Relaxed surfaces of HgCd3O4 (Pmn21)

Miller indices refer to the conventional cell with roughly a = 7.4 Å, b = 6.4 Å, c = 5.9 Å. A slab's termination, or an adsorbate's site, needn't be the most stable one. Unless it was free, the lattice is the bulk crystal's, which may come from another functional.

A (010) slab (12 Cd, 4 Hg and 16 O atoms), relaxed in r2SCAN:
32
Lattice="5.655 0 0 0 7.3596 0 0 0 25.0232" pbc="T T F"
O 5.173 3.68 7.121
O 5.048 0 7.273
Cd 2.993 0 7.616
Hg 3.131 3.68 7.635
Cd 0.002 1.846 8.146
Cd 0.002 5.513 8.146
O 2.176 1.824 8.371
O 2.176 5.535 8.371
O 4.992 1.923 10.299
O 4.992 5.437 10.299
Cd 2.786 1.859 10.513
Cd 2.786 5.5 10.513
Hg 5.54 0 11.27
Cd 5.607 3.68 11.439
O 2.211 0 11.475
O 2.166 3.68 11.512
O 4.994 0 13.512
O 5.039 3.68 13.548
Cd 2.779 0 13.584
Hg 2.713 3.68 13.753
Cd 5.613 1.821 14.511
Cd 5.613 5.539 14.511
O 2.165 1.757 14.724
O 2.165 5.603 14.724
O 5.004 1.856 16.652
O 5.004 5.504 16.652
Cd 2.83 1.834 16.877
Cd 2.83 5.526 16.877
Hg 0.304 0 17.388
Cd 0.166 3.68 17.407
O 2.221 3.68 17.75
O 2.346 0 17.902

A (110) slab (18 Cd, 6 Hg and 24 O atoms), relaxed in r2SCAN:
48
Lattice="5.655 0 0 0 9.7361 0 0 0 28.0369" pbc="T T F"
O 2.264 9.317 7.066
Hg 0.494 8.396 7.295
O 4.917 6.865 7.699
Cd 3.054 7.643 8.202
Cd 2.874 1.035 8.571
O 2.127 3.003 8.578
O 5.012 0.619 8.685
Cd 0.08 2.609 8.842
Cd 0.015 6.183 9.67
O 2.194 6.414 9.725
O 5.002 4.181 10.119
Cd 2.798 4.345 10.092
O 2.206 0.089 10.566
Cd 5.619 9.655 10.654
O 5.041 7.632 11.211
Hg 2.706 7.894 11.481
O 2.256 3.547 12.101
Cd 2.798 1.442 12.199
Hg 5.591 3.494 12.229
O 5.024 1.317 12.26
Cd 5.605 6.915 13.174
O 2.178 6.901 13.345
Cd 2.8 4.842 13.757
O 5.029 4.916 13.849
O 2.201 0.649 14.188
Cd 5.627 0.722 14.28
O 5.005 8.399 14.692
Cd 2.778 8.386 14.863
Hg 2.763 2.071 15.808
Cd 5.625 4.123 15.838
O 2.196 4.248 15.776
O 5.084 2.017 15.936
Hg 5.534 7.406 16.556
O 2.213 7.668 16.826
Cd 2.791 5.645 17.383
O 5.033 5.475 17.471
Cd 5.625 1.22 17.945
O 2.174 1.383 17.917
O 5.021 8.886 18.312
Cd 2.843 9.117 18.367
Cd 2.907 2.956 19.195
O 2.185 4.945 19.352
O 4.954 2.561 19.459
Cd 0.047 4.529 19.466
Cd 0.227 7.658 19.835
O 2.089 8.435 20.338
Hg 3.322 6.905 20.742
O 5.092 5.983 20.971

A (120) slab (24 Cd, 8 Hg and 32 O atoms), relaxed in r2SCAN:
64
Lattice="5.655 0 0 0 16.04 0 0 0 25.6091" pbc="T T F"
O 5.036 14.058 7.125
Cd 2.985 14.342 7.425
O 2.172 0.217 7.652
Cd 0.107 15.905 7.821
O 4.916 4.076 8.026
Hg 0.454 5.695 8.15
O 2.238 6.632 8.213
O 5.101 10.559 8.536
Cd 3.018 4.646 8.636
Cd 5.633 12.63 8.629
O 2.157 12.874 8.807
Hg 3.038 10.864 8.983
O 4.987 0.88 9.549
Cd 2.784 1.015 9.568
Cd 5.648 2.918 9.78
O 2.183 3.097 9.848
O 5.057 7.09 10.071
Cd 5.642 9.173 10.076
Cd 2.9 7.369 10.168
O 2.151 9.388 10.359
O 4.988 13.45 10.652
Cd 2.772 13.654 10.793
Hg 5.557 15.499 11.282
O 2.231 15.715 11.251
O 5.049 3.816 11.678
Cd 5.644 5.923 11.788
O 2.222 6.047 11.8
Hg 2.729 3.898 11.993
O 4.993 10.15 12.036
Cd 2.779 10.166 12.306
Cd 5.596 12.223 12.375
O 2.172 12.264 12.386
Cd 2.768 0.441 13.234
O 5 0.399 13.223
Cd 5.607 2.497 13.303
O 2.166 2.513 13.573
Hg 5.557 8.766 13.616
O 5.05 6.616 13.809
Cd 2.816 6.74 13.821
O 2.221 8.847 13.931
Hg 2.729 13.204 14.327
O 5.058 12.989 14.358
Cd 5.599 15.049 14.816
O 2.16 15.253 14.957
O 4.978 3.275 15.25
Cd 0.073 5.294 15.441
Cd 2.814 3.49 15.533
O 2.23 5.573 15.538
O 5.01 9.566 15.761
Cd 2.821 9.746 15.829
Cd 5.611 11.649 16.041
O 2.16 11.783 16.06
Hg 0.21 1.799 16.626
O 4.984 15.829 16.802
Cd 2.806 0.033 16.98
Cd 0.191 8.017 16.973
O 2.273 2.104 17.073
O 5.065 6.031 17.396
Hg 3.282 6.969 17.459
O 2.088 8.587 17.583
Cd 2.934 12.798 17.788
O 4.999 12.446 17.957
Cd 0.157 14.361 18.184
O 2.209 14.645 18.484
